Relaxed point defects in CdZnTe2 (I-42d)

Each is one defect in a periodic cell, named by the atoms that it adds and removes. Nearby atoms may have rearranged, and its site needn't be the most stable one. Unless it was free, the lattice is the bulk crystal's, which may come from another functional.

Pb in place of one Te atom (Cd12PbTe23Zn12, charge +2), loosely relaxed in r2SCAN+rVV10:
48
Lattice="3.1607 -9.4821 -6.2378 3.1607 9.4821 -6.2378 9.4821 -3.1607 6.2378" pbc="T T T"
Pb 7.542 1.044 -10.076
Cd 6.183 -3.265 -9.53
Zn 9.874 -0.11 -8.862
Cd 6.283 3.574 -8.935
Te 4.798 1.329 -8.025
Te 7.795 -1.457 -7.933
Te 4.653 -4.908 -7.813
Zn 6.66 -5.94 -6.63
Cd 9.546 -3.218 -6.281
Zn 6.298 0.004 -6.278
Zn 6.248 6.422 -6.171
Cd 15.728 -3.261 -6.101
Te 13.866 -4.904 -4.781
Te 11.208 -1.57 -4.759
Te 7.735 1.577 -4.772
Te 4.873 4.698 -4.761
Te 7.74 -4.707 -4.662
Te 4.872 -1.52 -4.701
Zn 12.535 -3.264 -3.258
Cd 9.548 -6.328 -3.188
Zn 6.323 -3.037 -3.162
Cd 9.465 0.003 -3.207
Zn 6.302 3.123 -3.215
Cd 3.081 0.008 -3.149
Te 11.053 1.718 -1.67
Te 7.871 4.559 -1.678
Te 11.036 -4.577 -1.575
Te 7.919 -1.686 -1.595
Te 4.753 1.689 -1.619
Te 11.143 -10.943 -1.535
Te 1.552 -1.687 -1.531
Te 8.108 -7.929 -1.355
Te 4.898 -4.356 -1.37
Cd 12.658 0.004 -0.152
Zn 9.363 3.022 -0.132
Cd 12.642 -6.257 -0.003
Zn 9.468 -3.134 -0.04
Cd 6.312 -0.029 -0.01
Zn 9.659 -9.523 0.073
Cd 6.369 -6.259 0.104
Te 10.96 -1.562 1.448
Te 8.031 1.5 1.533
Te 11.005 -7.875 1.619
Te 8.101 -4.656 1.601
Te 4.502 -1.447 1.619
Zn 9.497 -0.086 3.049
Zn 9.499 -6.273 3.128
Cd 6.323 -3.093 3.131

Pb in place of one Te atom (Cd12PbTe23Zn12, charge +4), relaxed in r2SCAN+rVV10:
48
Lattice="3.1607 -9.4821 -6.2378 3.1607 9.4821 -6.2378 9.4821 -3.1607 6.2378" pbc="T T T"
Pb 6.798 0.421 -9.905
Cd 6.356 -3.324 -9.393
Zn 9.959 -0.423 -8.877
Cd 5.899 3.73 -8.9
Te 4.689 -4.891 -7.804
Te 4.773 1.4 -7.788
Te 7.882 -1.495 -7.72
Zn 6.679 -5.931 -6.604
Cd 3.215 -3.056 -6.272
Cd 9.507 3.19 -6.177
Cd 9.655 -3.366 -6.057
Zn 6.371 0.041 -6.085
Te 4.886 -1.533 -4.674
Te 11.226 -1.522 -4.699
Te 7.821 1.61 -4.653
Te 4.998 4.729 -4.699
Te 7.714 -4.738 -4.606
Te 14.091 -4.741 -4.646
Cd 9.56 -6.319 -3.18
Cd 3.178 0.089 -3.158
Zn 12.536 -3.122 -3.137
Zn 6.32 -3.042 -3.135
Cd 9.491 -0.001 -3.084
Zn 6.392 3.148 -3.113
Te 11.031 -10.787 -1.665
Te 11.162 1.771 -1.671
Te 11.062 -4.573 -1.586
Te 1.671 -1.748 -1.643
Te 7.899 -1.695 -1.563
Te 4.803 1.737 -1.589
Te 7.981 4.654 -1.645
Te 7.963 -7.953 -1.53
Te 4.849 -4.499 -1.504
Cd 12.156 5.913 -0.675
Zn 9.463 3.064 -0.206
Zn 9.479 -3.139 -0.078
Zn 9.486 -9.469 -0.003
Zn 3.179 -3.132 0.01
Cd 6.437 0.097 0
Cd 12.555 0.167 0.111
Te 10.933 -7.844 1.437
Te 8.081 -4.663 1.522
Te 10.935 -1.596 1.481
Te 4.544 -1.432 1.46
Te 8.163 1.646 1.536
Zn 9.529 -6.255 2.988
Cd 6.308 -3.048 2.957
Zn 9.566 -0.015 3.012

Pb in place of one Te atom (Cd12PbTe23Zn12, charge +3, atomic moments summing to 0.5 μB), relaxed in r2SCAN+rVV10:
48
Lattice="3.1607 -9.4821 -6.2378 3.1607 9.4821 -6.2378 9.4821 -3.1607 6.2378" pbc="T T T"
Pb 7.306 0.868 -9.936
Cd 6.244 -3.296 -9.494
Cd 6.041 3.697 -8.909
Zn 9.947 -0.316 -8.846
Te 4.803 1.332 -7.966
Te 7.819 -1.484 -7.855
Te 4.67 -4.904 -7.806
Zn 6.669 -5.939 -6.619
Cd 3.179 -3.073 -6.269
Cd 9.606 -3.294 -6.19
Zn 6.324 0.013 -6.201
Zn 6.3 6.376 -6.184
Cd 9.517 3.206 -6.131
Te 13.909 -4.883 -4.703
Te 4.871 -1.528 -4.692
Te 11.212 -1.547 -4.738
Te 7.766 1.578 -4.723
Te 4.921 4.696 -4.739
Te 7.728 -4.714 -4.644
Cd 9.549 -6.325 -3.192
Zn 12.519 -3.22 -3.222
Zn 6.318 -3.04 -3.155
Cd 3.116 0.041 -3.158
Cd 9.469 -0.006 -3.155
Zn 6.33 3.116 -3.176
Te 11.081 1.734 -1.663
Te 7.912 4.567 -1.661
Te 11.113 -10.862 -1.561
Te 11.03 -4.573 -1.58
Te 7.902 -1.694 -1.583
Te 4.767 1.699 -1.603
Te 1.611 -1.697 -1.544
Te 8.023 -7.939 -1.443
Te 4.876 -4.435 -1.437
Zn 9.459 -3.137 -0.053
Cd 12.62 0.059 -0.061
Zn 9.416 3.049 -0.129
Cd 12.392 6.104 -0.122
Zn 9.571 -9.483 0.043
Cd 6.356 0.015 -0.006
Te 10.934 -7.816 1.536
Te 10.948 -1.579 1.453
Te 8.07 1.547 1.537
Te 8.083 -4.653 1.577
Te 4.556 -1.485 1.567
Zn 9.532 -0.049 3.026
Zn 9.486 -6.237 3.109
Cd 6.336 -3.097 3.116

Pb in place of one Te atom (Cd24PbTe47Zn24, charge -2), relaxed in r2SCAN+rVV10:
96
Lattice="-9.4821 -9.4821 -6.2378 9.4821 -9.4821 -6.2378 6.3214 -6.3214 12.4756" pbc="T T T"
Cd 0.099 -18.857 -12.334
Pb 1.882 -17.37 -10.915
Cd 0.085 -15.912 -9.488
Te -4.729 -14.066 -7.8
Te 1.526 -14.035 -7.795
Te 1.586 -20.421 -7.744
Cd 3.12 -15.816 -6.319
Zn -6.313 -12.612 -6.266
Zn 6.299 -12.667 -6.217
Zn 0.026 -12.603 -6.219
Cd 3.178 -9.48 -6.227
Te 4.909 -20.546 -4.689
Te 1.423 -17.398 -4.695
Te 4.852 -14.264 -4.69
Te -1.393 -14.236 -4.689
Te -4.873 -11.105 -4.656
Te 7.713 -11.073 -4.71
Te -1.449 -7.901 -4.676
Te 4.917 -7.902 -4.681
Te 1.427 -11.02 -4.643
Cd 3.162 -18.975 -3.14
Zn 0.034 -15.804 -3.136
Zn 6.31 -15.802 -3.119
Cd -3.124 -12.665 -3.138
Cd 3.163 -12.644 -3.122
Cd 9.484 -12.579 -3.142
Zn -6.358 -9.472 -3.122
Zn 6.355 -9.493 -3.114
Zn -0.004 -9.442 -3.097
Cd -3.222 -6.326 -3.122
Cd 3.187 -6.316 -3.131
Te 4.724 -23.567 -1.568
Te 4.743 -17.251 -1.561
Te -1.561 -17.216 -1.568
Te 1.582 -14.373 -1.554
Te 7.912 -14.367 -1.592
Te -1.567 -10.903 -1.554
Te 4.73 -10.899 -1.56
Te -1.598 -4.58 -1.587
Te -4.71 -8.098 -1.524
Te 7.883 -8.053 -1.543
Te 1.589 -8.022 -1.547
Zn 3.192 -22.119 -0.008
Cd 0.006 -18.966 -0.004
Cd 6.299 -19.028 0.008
Zn -3.124 -15.785 0.006
Zn 3.157 -15.825 -0.012
Zn 9.45 -15.814 -0.011
Cd 12.622 -12.672 0.042
Cd 0.007 -12.633 0.013
Cd 6.341 -12.632 -0.031
Zn -3.125 -9.455 0.027
Zn 3.168 -9.47 0.003
Zn 9.455 -9.495 -0.013
Cd 0.007 -6.262 -0.012
Cd 6.319 -6.331 0.005
Te 8.043 -17.412 1.541
Te 4.631 -14.248 1.514
Te 4.546 -20.537 1.589
Te 1.7 -17.352 1.564
Te 10.869 -14.255 1.575
Te -1.722 -14.208 1.576
Te 1.76 -11.058 1.555
Te 8.042 -11.071 1.576
Te -1.696 -7.866 1.564
Te 4.576 -7.889 1.582
Te 1.749 -4.709 1.561
Zn 9.472 -18.99 3.135
Zn 3.149 -18.938 3.1
Cd 6.319 -15.845 3.113
Cd 12.644 -15.809 3.123
Zn 3.222 -12.67 3.069
Zn 9.466 -12.655 3.134
Zn -3.188 -12.647 3.144
Cd 0.02 -9.467 3.112
Cd 6.323 -9.472 3.129
Zn 3.16 -6.29 3.131
Cd -0.021 -15.794 3.19
Te 1.632 -14.023 4.626
Te -1.576 -11.187 4.628
Te 4.722 -17.527 4.695
Te 11.056 -17.546 4.683
Te 7.887 -14.097 4.677
Te 4.744 -11.211 4.674
Te 11.056 -11.222 4.669
Te 1.598 -7.733 4.688
Te 4.758 -4.884 4.695
Cd 3.103 -15.796 6.24
Zn 6.302 -12.67 6.224
Zn -0.02 -12.648 6.228
Cd 3.204 -9.445 6.271
Te 7.754 -11.098 7.763
Te 1.447 -11.009 7.777
Te 4.949 -7.879 7.806
Zn 6.363 -9.504 9.347
Te 7.868 -8.08 10.915

Pb in place of one Te atom (Cd24PbTe47Zn24, atomic moments summing to 1 μB), relaxed in r2SCAN+rVV10:
96
Lattice="-9.4821 -9.4821 -6.2378 9.4821 -9.4821 -6.2378 6.3214 -6.3214 12.4756" pbc="T T T"
Pb 1.893 -17.362 -10.979
Cd -0.009 -15.894 -9.283
Te -4.74 -14.055 -7.79
Te 1.584 -14.089 -7.799
Te 1.528 -20.479 -7.695
Cd -3.17 -15.792 -6.224
Cd 3.163 -15.808 -6.221
Zn -0.002 -12.65 -6.242
Zn 6.303 -12.664 -6.24
Zn -6.301 -12.611 -6.219
Cd 3.168 -9.488 -6.224
Cd 9.428 -9.526 -6.234
Te 4.895 -20.535 -4.69
Te 1.412 -17.383 -4.67
Te -1.428 -14.216 -4.672
Te 4.896 -14.23 -4.658
Te 1.422 -11.07 -4.678
Te 7.717 -11.089 -4.655
Te -1.428 -7.895 -4.672
Te 4.91 -7.898 -4.678
Te -4.944 -10.996 -4.648
Cd 3.154 -18.967 -3.121
Zn -0.005 -15.8 -3.111
Zn 6.312 -15.82 -3.099
Cd 3.151 -12.65 -3.115
Cd 9.479 -12.664 -3.13
Cd -3.176 -12.611 -3.135
Zn 0.004 -9.475 -3.124
Zn 6.3 -9.494 -3.105
Cd -3.186 -6.31 -3.142
Cd 3.171 -6.314 -3.121
Zn -6.443 -9.528 -2.974
Te -1.578 -17.223 -1.554
Te 1.578 -14.385 -1.552
Te 7.915 -14.401 -1.563
Te -1.576 -10.897 -1.563
Te 4.732 -10.917 -1.556
Te -4.756 -8.056 -1.557
Te 1.583 -8.047 -1.569
Te -1.593 -4.569 -1.583
Te 4.764 -23.522 -1.549
Te 4.739 -17.253 -1.547
Te 7.869 -8.109 -1.507
Zn 3.172 -22.096 0.017
Cd 0.001 -18.962 0.002
Cd 6.334 -18.987 0.012
Zn -3.151 -15.79 -0.005
Zn 3.165 -15.812 -0.002
Zn 9.487 -15.817 0.011
Cd 0.004 -12.638 0.002
Cd 6.346 -12.646 -0.025
Zn -3.146 -9.467 0.002
Zn 3.162 -9.472 -0.015
Cd 0.004 -6.291 -0.028
Zn 9.462 -9.512 0.061
Te 4.622 -14.234 1.529
Te 1.756 -11.052 1.543
Te -1.736 -7.856 1.531
Te 1.746 -4.73 1.545
Te 4.622 -20.574 1.591
Te 1.753 -17.4 1.559
Te 8.061 -17.392 1.571
Te 10.894 -14.253 1.602
Te -1.726 -14.221 1.561
Te 8.032 -11.082 1.6
Te 4.578 -7.902 1.563
Zn 3.183 -18.974 3.127
Zn 9.489 -18.988 3.117
Cd 0.027 -15.793 3.114
Cd 6.326 -15.811 3.126
Zn 9.468 -12.662 3.145
Zn -3.138 -12.614 3.101
Zn 3.222 -12.629 3.068
Cd 6.308 -9.473 3.141
Cd 0.032 -9.42 3.064
Zn 3.161 -6.31 3.116
Cd 12.655 -15.816 3.15
Te 1.64 -14.041 4.606
Te -1.562 -11.138 4.595
Te 11.056 -17.554 4.688
Te 4.736 -17.533 4.695
Te 7.894 -14.077 4.705
Te 4.739 -11.211 4.693
Te 11.062 -11.223 4.681
Te 1.597 -7.732 4.682
Te 4.749 -4.888 4.667
Zn 0.003 -12.616 6.098
Cd 3.14 -15.777 6.237
Zn 6.32 -12.636 6.251
Cd 3.166 -9.471 6.262
Cd 3.172 -3.219 6.291
Te 1.419 -11.056 7.762
Te 7.748 -11.053 7.804
Te 4.908 -7.876 7.797
Zn 6.321 -9.463 9.352
Te 7.913 -8.044 10.92

Pb in place of one Te atom (Cd24PbTe47Zn24, charge -1, atomic moments summing to 0.5 μB), relaxed in r2SCAN+rVV10:
96
Lattice="-9.4821 -9.4821 -6.2378 9.4821 -9.4821 -6.2378 6.3214 -6.3214 12.4756" pbc="T T T"
Cd -0.1 -18.658 -12.172
Cd -0.097 -16.112 -9.649
Te 1.502 -14.203 -7.961
Te -4.762 -14.023 -7.798
Te 1.591 -20.441 -7.731
Cd -3.185 -15.774 -6.253
Cd 3.13 -15.797 -6.318
Zn 0.066 -12.717 -6.33
Zn 6.309 -12.673 -6.247
Zn -6.307 -12.546 -6.235
Cd -3.157 -9.493 -6.229
Cd 3.172 -9.492 -6.227
Te 4.927 -20.539 -4.7
Te 1.44 -17.391 -4.698
Te 4.877 -14.257 -4.702
Te -1.381 -14.243 -4.719
Te 1.419 -11.099 -4.713
Te 7.7 -11.076 -4.669
Pb -7.397 -7.9 -4.657
Te -1.415 -7.897 -4.675
Te 4.914 -7.894 -4.692
Te -4.829 -11.09 -4.622
Cd 3.18 -18.974 -3.146
Zn 0.024 -15.807 -3.14
Zn 6.311 -15.812 -3.117
Cd -3.075 -12.67 -3.12
Cd 3.162 -12.66 -3.143
Cd 9.501 -12.608 -3.14
Zn 0.028 -9.48 -3.141
Zn 6.301 -9.504 -3.096
Cd -3.171 -6.314 -3.125
Cd 3.188 -6.307 -3.134
Zn -6.271 -9.533 -3.005
Te 4.705 -23.521 -1.597
Te 4.751 -17.254 -1.558
Te -1.577 -17.207 -1.57
Te 1.587 -14.386 -1.566
Te 7.916 -14.377 -1.592
Te -1.53 -10.904 -1.553
Te 4.704 -10.918 -1.561
Te 1.597 -8.045 -1.573
Te -1.57 -4.565 -1.578
Te -4.66 -8.067 -1.5
Te 7.851 -8.085 -1.522
Zn 3.132 -22.085 -0.047
Cd 6.331 -19.011 0.001
Zn -3.137 -15.777 0.011
Zn 3.152 -15.835 -0.015
Zn 9.459 -15.808 -0.004
Cd 12.649 -12.69 0.049
Cd 0.038 -12.638 0.016
Cd 6.335 -12.644 -0.044
Zn -3.069 -9.457 0.039
Zn 3.161 -9.46 0.012
Zn 9.475 -9.498 0.012
Cd 0.022 -6.283 -0.023
Te 4.542 -20.535 1.547
Te 4.628 -14.254 1.512
Te 1.76 -4.703 1.539
Te 1.702 -17.364 1.572
Te 8.058 -17.407 1.552
Te 10.885 -14.257 1.587
Te -1.709 -14.208 1.568
Te 1.771 -11.057 1.571
Te 8.04 -11.075 1.563
Te -1.671 -7.862 1.579
Te 4.58 -7.878 1.568
Zn 9.471 -19.029 3.1
Zn 3.153 -18.94 3.109
Cd 6.335 -15.82 3.119
Cd 12.627 -15.849 3.142
Zn 3.234 -12.669 3.071
Zn 9.46 -12.655 3.13
Zn -3.149 -12.625 3.111
Cd 6.323 -9.467 3.116
Cd 0.059 -9.448 3.126
Zn 3.163 -6.276 3.117
Cd -0.028 -15.806 3.188
Te 1.663 -14.063 4.621
Te -1.55 -11.181 4.627
Te 4.752 -17.551 4.677
Te 11.031 -17.583 4.681
Te 7.894 -14.072 4.703
Te 4.762 -11.216 4.675
Te 11.027 -11.188 4.65
Te 1.62 -7.713 4.699
Te 4.77 -4.881 4.681
Zn 0.05 -12.623 6.149
Cd 9.464 -9.47 6.239
Zn 6.328 -12.62 6.264
Cd 3.229 -9.442 6.251
Te 1.484 -11.026 7.752
Te 7.744 -11.023 7.838
Te 4.953 -7.875 7.828
Zn 6.396 -9.397 9.449
Te 7.827 -7.902 11.083

Pb in place of one Te atom (Cd24PbTe47Zn24, charge +1, atomic moments summing to 1.5 μB), relaxed in r2SCAN+rVV10:
96
Lattice="-9.4821 -9.4821 -6.2378 9.4821 -9.4821 -6.2378 6.3214 -6.3214 12.4756" pbc="T T T"
Pb 1.806 -17.389 -10.913
Cd -0.089 -15.728 -9.284
Te 1.541 -20.409 -7.775
Te -4.739 -14.065 -7.799
Te 1.595 -14.053 -7.785
Cd 3.144 -15.799 -6.199
Zn 6.305 -12.652 -6.243
Zn -0.01 -12.633 -6.225
Cd 3.151 -9.476 -6.233
Te 4.89 -20.531 -4.683
Te 1.409 -17.381 -4.665
Te -1.424 -14.229 -4.684
Te 4.894 -14.22 -4.671
Te -4.889 -11.063 -4.701
Te 1.424 -11.061 -4.677
Te 7.724 -11.077 -4.658
Te -1.41 -7.896 -4.675
Te 4.89 -7.901 -4.675
Cd 3.151 -18.958 -3.112
Zn -0.009 -15.799 -3.107
Zn 6.317 -15.798 -3.111
Cd -3.146 -12.655 -3.111
Cd 9.47 -12.675 -3.127
Cd 3.152 -12.641 -3.115
Zn 0.006 -9.48 -3.116
Zn 6.291 -9.49 -3.115
Cd -3.125 -6.323 -3.117
Cd 3.154 -6.32 -3.117
Zn -6.206 -9.62 -2.97
Te 4.736 -23.512 -1.559
Te -1.587 -17.226 -1.559
Te 4.732 -17.218 -1.563
Te 1.577 -14.378 -1.561
Te -1.579 -10.903 -1.567
Te 1.58 -8.058 -1.558
Te 7.893 -8.087 -1.561
Te -1.576 -4.573 -1.554
Te 7.898 -14.386 -1.549
Te 4.73 -10.911 -1.55
Te -4.722 -8.032 -1.529
Cd 6.307 -18.928 0.01
Zn 3.152 -15.8 -0.003
Zn 9.487 -15.804 0.002
Cd 0.002 -12.641 -0.007
Cd 6.317 -12.644 0
Zn -3.131 -9.488 0.017
Zn 3.157 -9.478 0.001
Zn 9.467 -9.48 0.032
Cd 0.006 -6.32 -0.004
Cd 6.317 -6.323 0.003
Zn 3.154 -3.181 0
Te 4.565 -20.53 1.541
Te -1.743 -14.224 1.543
Te 1.734 -17.382 1.556
Te 8.055 -17.372 1.559
Te 4.585 -14.23 1.553
Te 10.894 -14.222 1.573
Te 1.733 -11.06 1.556
Te 8.045 -11.069 1.569
Te -1.737 -7.883 1.564
Te 4.585 -7.905 1.557
Te 1.737 -4.748 1.564
Zn 3.152 -18.951 3.124
Zn 9.473 -18.936 3.124
Cd -0.011 -15.802 3.09
Cd 6.321 -15.793 3.122
Cd 12.641 -15.798 3.12
Zn -3.16 -12.642 3.087
Zn 3.189 -12.621 3.096
Zn 9.471 -12.644 3.131
Cd 0.018 -9.458 3.101
Cd 6.314 -9.478 3.126
Zn 3.165 -6.327 3.12
Te 1.604 -14.076 4.648
Te 4.742 -17.539 4.676
Te 11.061 -17.531 4.683
Te 7.894 -14.064 4.688
Te -1.614 -11.184 4.658
Te 4.736 -11.213 4.691
Te 11.05 -11.21 4.677
Te 1.585 -7.745 4.686
Te 4.735 -4.892 4.674
Zn 0.104 -12.507 6.089
Cd 15.704 -15.867 6.172
Cd 3.195 -15.788 6.239
Zn 6.325 -12.632 6.243
Zn 12.609 -12.636 6.241
Cd 3.168 -9.472 6.244
Cd 9.473 -9.475 6.237
Zn 6.312 -6.323 6.227
Cd 3.164 -3.184 6.257
Te 1.418 -11.061 7.822
Te 7.75 -11.054 7.802
Te 4.897 -7.888 7.805
Zn 6.319 -9.479 9.349
Te 7.91 -8.057 10.918
